Relaxed structures: P63/mmc Ti2AlC(0001) on Fd-3m C(110)

7 cells of Ti2AlC(0001) on 6 of C(110), with [1-100] along [1-10]; the film is strained by −0.1% and −4.8% in the plane and +1.4% along its normal. The learned potential PET-MAD placed the film on the substrate, for up to three pairs of terminations. DFT then relaxed up to 6 Å on each side of the interface, with the rest of the substrate held and the rest of the film rigid, and the same atoms of each slab alone.

The interface (14 Al, 146 C, 12 H and 28 Ti atoms), relaxed in r2SCAN+rVV10:
200
Lattice="-5.0329 0 0 -2.5165 -10.6764 0 0 0 40.32" pbc="T T F"
H -5.034 -9.48 6.77
H -2.518 -9.48 6.77
H -6.292 -7.426 6.771
H -3.775 -7.426 6.771
H -5.034 -5.921 6.77
H -2.518 -5.921 6.77
H -3.775 -3.867 6.771
H -1.259 -3.867 6.771
H -5.034 -2.362 6.77
H -2.518 -2.362 6.77
H -3.775 -0.309 6.771
H -1.259 -0.309 6.771
C -5.033 -8.879 7.682
C -2.517 -8.879 7.682
C -6.291 -8.026 7.682
C -3.775 -8.026 7.682
C -5.033 -5.32 7.682
C -2.517 -5.32 7.682
C -3.775 -4.467 7.682
C -1.258 -4.467 7.682
C -5.033 -1.761 7.682
C -2.517 -1.761 7.682
C -3.775 -0.909 7.682
C -1.258 -0.909 7.682
C -6.292 -10.674 8.91
C -3.775 -10.674 8.91
C -5.033 -9.791 8.911
C -2.517 -9.791 8.911
C -6.292 -7.115 8.91
C -3.775 -7.115 8.91
C -5.033 -6.232 8.911
C -2.517 -6.232 8.911
C -3.775 -3.556 8.91
C -1.259 -3.556 8.91
C -5.033 -2.673 8.911
C -2.517 -2.673 8.911
C -5.033 -8.898 10.166
C -2.516 -8.898 10.166
C -6.292 -8.008 10.166
C -3.775 -8.008 10.166
C -5.033 -5.339 10.166
C -2.516 -5.339 10.166
C -3.775 -4.449 10.166
C -1.259 -4.449 10.166
C -5.033 -1.78 10.166
C -2.516 -1.78 10.166
C -3.775 -0.89 10.166
C -1.259 -0.89 10.166
C -5.033 -9.787 11.421
C -2.517 -9.787 11.421
C -6.291 -7.118 11.421
C -3.775 -7.118 11.421
C -5.033 -6.228 11.421
C -2.517 -6.228 11.421
C -3.775 -3.559 11.421
C -1.258 -3.559 11.421
C -5.033 -2.669 11.421
C -2.517 -2.669 11.421
C -3.775 0 11.421
C -1.258 0 11.421
C -5.033 -8.897 12.679
C -2.517 -8.897 12.679
C -6.291 -8.007 12.679
C -3.775 -8.007 12.679
C -5.033 -5.338 12.679
C -2.517 -5.338 12.679
C -3.775 -4.449 12.679
C -1.258 -4.449 12.679
C -5.033 -1.779 12.679
C -2.517 -1.779 12.679
C -3.775 -0.89 12.679
C -1.258 -0.89 12.679
C -5.033 -9.787 13.937
C -2.517 -9.787 13.937
C -6.291 -7.118 13.937
C -3.775 -7.118 13.937
C -5.033 -6.228 13.937
C -2.517 -6.228 13.937
C -3.775 -3.559 13.937
C -1.258 -3.559 13.937
C -5.033 -2.669 13.937
C -2.517 -2.669 13.937
C -3.775 0 13.937
C -1.258 0 13.937
C -5.033 -8.897 15.195
C -2.517 -8.897 15.195
C -6.291 -8.007 15.195
C -3.775 -8.007 15.195
C -5.033 -5.338 15.195
C -2.517 -5.338 15.195
C -3.775 -4.449 15.195
C -1.258 -4.449 15.195
C -5.033 -1.779 15.195
C -2.517 -1.779 15.195
C -3.775 -0.89 15.195
C -1.258 -0.89 15.195
C -5.033 -9.787 16.454
C -2.517 -9.787 16.454
C -6.291 -7.118 16.454
C -3.775 -7.118 16.454
C -5.033 -6.228 16.454
C -2.517 -6.228 16.454
C -3.775 -3.559 16.454
C -1.258 -3.559 16.454
C -5.033 -2.669 16.454
C -2.517 -2.669 16.454
C -3.775 0 16.454
C -1.258 0 16.454
C -5.034 -8.897 17.713
C -2.521 -8.899 17.714
C -6.295 -8.01 17.695
C -3.776 -8.013 17.717
C -5.032 -5.332 17.711
C -2.52 -5.336 17.714
C -3.774 -4.447 17.726
C -1.26 -4.443 17.706
C -5.029 -1.778 17.72
C -2.518 -1.775 17.717
C -3.776 -0.884 17.712
C -1.255 -0.892 17.715
C -6.291 -7.1 18.935
C -6.285 -10.662 18.965
C -3.772 -10.657 18.986
C -5.033 -9.793 18.983
C -2.511 -9.792 18.988
C -3.776 -7.111 18.979
C -5.035 -6.241 18.972
C -2.514 -6.24 18.977
C -3.782 -3.545 18.997
C -1.26 -3.537 18.97
C -5.039 -2.667 19.003
C -2.518 -2.676 18.993
C -6.296 -8.012 20.102
C -1.26 -4.472 20.129
C -5.056 -8.852 20.207
C -2.489 -8.851 20.221
C -3.787 -8.005 20.231
C -5.044 -5.321 20.176
C -2.502 -5.32 20.192
C -5.011 -1.729 20.24
C -2.521 -1.747 20.227
C -3.767 -0.891 20.175
C -1.262 -0.887 20.179
C -3.782 -4.503 20.257
Ti -3.739 -9.176 22.04
Ti -3.73 -6.057 21.969
Ti -3.738 -2.968 21.983
Ti -6.242 -10.609 22.06
Ti -6.2 -7.661 22.077
Ti -1.184 -4.649 22.107
Ti -1.218 -1.597 22.103
C -2.88 -7.626 23.218
C -2.9 -4.562 23.216
C -0.37 -0.012 23.235
C -5.395 -9.146 23.318
C -5.383 -6.128 23.293
C -5.394 -3.078 23.253
C -2.916 -1.505 23.259
Ti -7.116 -9.157 24.429
Ti -4.543 -7.624 24.408
Ti -2.085 -6.105 24.405
Ti -4.549 -4.579 24.412
Ti -2.074 -3.059 24.412
Ti -4.576 -1.533 24.429
Ti -2.051 -0.008 24.418
Al -3.785 -9.155 26.703
Al -6.302 -7.63 26.703
Al -3.785 -6.104 26.703
Al -1.269 -4.579 26.703
Al -3.785 -3.054 26.703
Al -1.269 -1.529 26.703
Al -3.785 -0.004 26.703
Ti -7.126 -9.154 28.974
Ti -4.61 -7.629 28.974
Ti -2.093 -6.104 28.974
Ti -4.61 -4.578 28.974
Ti -2.093 -3.053 28.974
Ti -4.61 -1.528 28.974
Ti -2.093 -0.003 28.974
C -5.439 -9.154 30.142
C -2.922 -7.629 30.142
C -5.439 -6.103 30.142
C -2.922 -4.578 30.142
C -5.439 -3.053 30.142
C -2.922 -1.528 30.142
C -0.406 -0.003 30.142
Ti -3.752 -9.154 31.32
Ti -6.268 -7.629 31.32
Ti -3.752 -6.103 31.32
Ti -1.235 -4.578 31.32
Ti -3.752 -3.053 31.32
Ti -1.235 -1.528 31.32
Ti -3.752 -0.003 31.32
Al -4.562 -10.675 33.58
Al -7.079 -9.149 33.58
Al -4.562 -7.624 33.58
Al -2.046 -6.099 33.58
Al -4.562 -4.574 33.58
Al -2.046 -3.049 33.58
Al -4.562 -1.523 33.58

The strained slab of P63/mmc Ti2AlC(0001) alone (14 Al, 14 C and 28 Ti atoms), relaxed in r2SCAN+rVV10:
56
Lattice="-5.0329 0 0 -2.5165 -10.6764 0 0 0 25.6" pbc="T T F"
Ti -3.726 -9.177 7.04
Ti -6.243 -7.651 7.04
Ti -3.726 -6.126 7.04
Ti -1.21 -4.601 7.04
Ti -3.726 -3.076 7.04
Ti -1.21 -1.551 7.04
Ti -3.726 -0.026 7.04
C -5.412 -9.176 8.196
C -2.896 -7.651 8.196
C -5.412 -6.126 8.196
C -2.896 -4.6 8.196
C -5.412 -3.075 8.196
C -2.896 -1.55 8.196
C -0.379 -0.025 8.196
Ti -7.1 -9.176 9.379
Ti -4.584 -7.65 9.379
Ti -2.067 -6.125 9.379
Ti -4.584 -4.6 9.379
Ti -2.067 -3.075 9.379
Ti -4.584 -1.55 9.379
Ti -2.067 -0.025 9.379
Al -3.793 -9.176 11.672
Al -6.31 -7.651 11.672
Al -3.793 -6.125 11.672
Al -1.277 -4.6 11.672
Al -3.793 -3.075 11.672
Al -1.277 -1.55 11.672
Al -3.794 -0.025 11.672
Ti -7.134 -9.175 13.943
Ti -4.618 -7.65 13.943
Ti -2.102 -6.125 13.943
Ti -4.618 -4.599 13.943
Ti -2.102 -3.074 13.943
Ti -4.618 -1.549 13.943
Ti -2.102 -0.024 13.943
C -5.447 -9.175 15.111
C -2.93 -7.65 15.111
C -5.447 -6.125 15.111
C -2.93 -4.599 15.111
C -5.447 -3.074 15.111
C -2.93 -1.549 15.111
C -0.414 -0.024 15.111
Ti -3.76 -9.175 16.289
Ti -6.276 -7.65 16.289
Ti -3.76 -6.125 16.289
Ti -1.243 -4.599 16.289
Ti -3.76 -3.074 16.289
Ti -1.243 -1.549 16.289
Ti -3.76 -0.024 16.289
Al -7.087 -9.171 18.549
Al -4.57 -7.645 18.549
Al -2.054 -6.12 18.549
Al -4.57 -4.595 18.549
Al -2.054 -3.07 18.549
Al -4.57 -1.545 18.549
Al -2.054 -0.019 18.549
